Relaxed structures: TiN(001) on Ta2O5(110) (B-type pentoxide structure)

The metal film is strained to fit the substrate, and the learned potential PET-MAD placed it. DFT then relaxed the substrate's upper half and the film's two nearest planes, with the rest of the film rigid.

The substrate's slab alone (60 O and 24 Ta atoms), relaxed in r2SCAN+rVV10:
84
Lattice="-1.5685 6.6522 0 -14.9682 -6.6522 0 0 0 27.6828" pbc="T T F"
O -15.242 -2.025 5.5
O -9.73 -2.025 5.5
O -5.786 4.627 5.5
O -14.692 -5.659 5.628
O -10.748 0.993 5.628
O -5.236 0.993 5.628
Ta -14.754 -3.819 6.097
Ta -9.242 -3.819 6.097
Ta -5.298 2.833 6.097
O -13.812 0.576 6.55
O -8.3 0.577 6.55
O -2.788 0.576 6.55
O -13.07 -3.577 6.663
Ta -15.46 -0.536 6.748
Ta -9.948 -0.536 6.748
Ta -4.436 -0.536 6.748
O -9.126 3.075 6.663
O -3.614 3.075 6.663
O -10.41 -3.94 7.479
O -6.466 2.713 7.479
O -0.954 2.713 7.479
O -11.463 -1.152 7.644
O -5.951 -1.152 7.644
O -2.007 5.5 7.644
Ta -12.074 -4.821 7.968
Ta -8.13 1.831 7.968
Ta -2.618 1.831 7.968
O -14.272 -1.448 8.106
O -8.76 -1.448 8.106
O -4.816 5.204 8.106
O -13.876 -5.688 8.439
O -9.932 0.964 8.439
O -4.42 0.965 8.439
O -12.654 0.627 9.082
O -7.142 0.627 9.082
O -1.63 0.627 9.082
O -12.403 -3.357 9.241
Ta -12.766 -1.483 9.203
Ta -7.254 -1.483 9.203
O -8.459 3.295 9.241
O -2.947 3.295 9.241
Ta -3.31 5.169 9.203
O -15.154 -3.7 10.145
Ta -14.845 -5.53 10.229
O -9.537 -3.724 10.175
O -10.958 -1.071 10.216
O -5.439 -1.023 10.214
Ta -10.871 1.093 10.247
Ta -5.376 1.123 10.229
O -5.618 2.968 10.186
O -1.503 5.656 10.221
O -13.739 -1.39 10.932
O -8.152 -1.352 10.94
O -4.242 5.324 10.932
O -9.323 1.042 11.293
O -3.829 1.071 11.29
O -13.312 -5.261 11.415
Ta -15.597 -2.247 11.421
Ta -9.975 -2.223 11.402
Ta -6.048 4.47 11.38
O -12.126 0.642 11.741
O -6.617 0.752 11.736
O -1.121 0.762 11.728
O -2.319 3.578 11.826
O -11.531 -3.207 11.859
O -7.687 3.559 11.874
Ta -8.159 0.121 12.631
Ta -2.676 0.146 12.625
O -8.945 -3.46 12.717
Ta -13.516 -0.261 12.683
Ta -12.956 -3.859 12.836
O -14.77 -3.48 12.78
O -9.803 -0.975 12.822
O -15.363 -0.922 12.756
O -4.315 -0.947 12.82
O -5.086 3.213 12.758
Ta -8.836 3.419 13.278
Ta -3.394 3.429 13.286
O -12.865 -1.78 13.515
O -7.342 -1.387 13.748
O -3.429 5.276 13.74
O -12.347 -5.321 13.852
O -8.355 1.619 13.868
O -2.875 1.636 13.864

The substrate's slab alone (60 O and 24 Ta atoms), relaxed in r2SCAN+rVV10:
84
Lattice="-1.5685 6.6522 0 -14.9682 -6.6522 0 0 0 27.6828" pbc="T T F"
O -15.242 -2.025 5.5
O -9.73 -2.025 5.5
O -5.786 4.627 5.5
O -14.692 -5.659 5.628
O -10.748 0.993 5.628
O -5.236 0.993 5.628
Ta -14.754 -3.819 6.097
Ta -9.242 -3.819 6.097
Ta -5.298 2.833 6.097
O -13.812 0.576 6.55
O -8.3 0.577 6.55
O -2.788 0.576 6.55
O -13.07 -3.577 6.663
Ta -15.46 -0.536 6.748
Ta -9.948 -0.536 6.748
Ta -4.436 -0.536 6.748
O -9.126 3.075 6.663
O -3.614 3.075 6.663
O -10.41 -3.94 7.479
O -6.466 2.713 7.479
O -0.954 2.713 7.479
O -11.463 -1.152 7.644
O -5.951 -1.152 7.644
O -2.007 5.5 7.644
Ta -12.074 -4.821 7.968
Ta -8.13 1.831 7.968
Ta -2.618 1.831 7.968
O -14.272 -1.448 8.106
O -8.76 -1.448 8.106
O -4.816 5.204 8.106
O -13.876 -5.688 8.439
O -9.932 0.964 8.439
O -4.42 0.965 8.439
O -12.654 0.627 9.082
O -7.142 0.627 9.082
O -1.63 0.627 9.082
O -12.403 -3.357 9.241
Ta -12.766 -1.483 9.203
Ta -7.254 -1.483 9.203
O -8.459 3.295 9.241
O -2.947 3.295 9.241
Ta -3.31 5.169 9.203
Ta -14.823 -5.533 10.227
O -15.092 -3.695 10.177
O -9.58 -3.695 10.177
O -10.961 -1.025 10.222
O -5.449 -1.025 10.222
Ta -10.879 1.119 10.227
Ta -5.367 1.119 10.227
O -5.636 2.957 10.177
O -1.505 5.627 10.222
O -13.687 -1.346 10.94
O -8.175 -1.346 10.94
O -4.231 5.306 10.94
O -13.285 -5.59 11.292
O -9.342 1.063 11.292
O -3.829 1.063 11.292
Ta -15.497 -2.186 11.387
Ta -9.984 -2.186 11.387
Ta -6.041 4.466 11.387
O -12.145 0.755 11.743
O -6.633 0.755 11.743
O -1.121 0.755 11.743
O -11.638 -3.089 11.882
O -7.694 3.563 11.882
O -2.182 3.563 11.882
Ta -13.684 0.144 12.632
Ta -8.171 0.144 12.632
Ta -2.659 0.144 12.632
O -14.501 -3.444 12.716
O -8.989 -3.444 12.716
O -5.045 3.208 12.716
O -15.338 -0.957 12.822
O -9.826 -0.957 12.822
O -4.313 -0.957 12.822
Ta -12.811 -3.22 13.263
Ta -7.299 -3.22 13.263
Ta -3.355 3.432 13.263
O -12.881 -1.381 13.744
O -7.369 -1.381 13.744
O -3.425 5.271 13.744
O -12.326 -5.014 13.87
O -8.382 1.638 13.87
O -2.87 1.638 13.87

The strained film alone (48 N and 48 Ti atoms), relaxed in r2SCAN+rVV10:
96
Lattice="-1.5685 6.6522 0 -14.9682 -6.6522 0 0 0 27.6828" pbc="T T F"
N -13.013 -5.605 16.076
N -14.914 -3.387 16.076
N -10.78 -3.387 16.076
N -12.681 -1.17 16.076
N -8.547 -1.17 16.076
N -4.412 -1.17 16.076
N -10.447 1.047 16.076
N -6.313 1.047 16.076
N -2.179 1.047 16.076
N -8.214 3.265 16.076
N -4.08 3.265 16.076
N -1.847 5.482 16.076
Ti -15.08 -5.606 16.227
Ti -12.847 -3.388 16.227
Ti -8.713 -3.388 16.227
Ti -14.748 -1.171 16.227
Ti -10.614 -1.171 16.227
Ti -6.479 -1.171 16.227
Ti -12.515 1.047 16.227
Ti -8.38 1.047 16.227
Ti -4.246 1.047 16.227
Ti -6.147 3.264 16.227
Ti -2.013 3.264 16.227
Ti -3.914 5.481 16.227
N -15.08 -5.605 18.201
Ti -13.013 -5.605 18.228
Ti -14.914 -3.387 18.228
N -12.847 -3.388 18.201
Ti -10.78 -3.387 18.228
N -8.713 -3.388 18.201
N -14.748 -1.17 18.201
Ti -12.681 -1.17 18.228
N -10.614 -1.17 18.201
Ti -8.547 -1.17 18.228
N -6.48 -1.17 18.201
Ti -4.412 -1.17 18.228
N -12.515 1.047 18.201
Ti -10.448 1.047 18.228
N -8.38 1.047 18.201
Ti -6.313 1.047 18.228
N -4.246 1.047 18.201
Ti -2.179 1.047 18.228
Ti -8.214 3.265 18.228
N -6.147 3.264 18.201
Ti -4.08 3.265 18.228
N -2.013 3.264 18.201
N -3.914 5.482 18.201
Ti -1.847 5.482 18.228
Ti -15.081 -5.607 20.317
N -13.014 -5.607 20.317
N -14.915 -3.389 20.317
Ti -12.848 -3.389 20.317
N -10.781 -3.389 20.317
Ti -8.714 -3.389 20.317
Ti -14.749 -1.172 20.317
N -12.682 -1.172 20.317
Ti -10.614 -1.172 20.317
N -8.547 -1.172 20.317
Ti -6.48 -1.172 20.317
N -4.413 -1.172 20.317
Ti -12.515 1.045 20.317
N -10.448 1.045 20.317
Ti -8.381 1.045 20.317
N -6.314 1.045 20.317
Ti -4.247 1.045 20.317
N -2.18 1.045 20.317
N -8.215 3.263 20.317
Ti -6.148 3.263 20.317
N -4.081 3.263 20.317
Ti -2.014 3.263 20.317
Ti -3.915 5.48 20.317
N -1.848 5.48 20.317
N -15.081 -5.607 22.43
Ti -13.014 -5.607 22.43
Ti -14.915 -3.389 22.43
N -12.848 -3.389 22.43
Ti -10.781 -3.389 22.43
N -8.714 -3.389 22.43
N -14.749 -1.172 22.43
Ti -12.682 -1.172 22.43
N -10.614 -1.172 22.43
Ti -8.547 -1.172 22.43
N -6.48 -1.172 22.43
Ti -4.413 -1.172 22.43
N -12.515 1.045 22.43
Ti -10.448 1.045 22.43
N -8.381 1.045 22.43
Ti -6.314 1.045 22.43
N -4.247 1.045 22.43
Ti -2.18 1.045 22.43
Ti -8.215 3.263 22.43
N -6.148 3.263 22.43
Ti -4.081 3.263 22.43
N -2.014 3.263 22.43
N -3.915 5.48 22.43
Ti -1.848 5.48 22.43
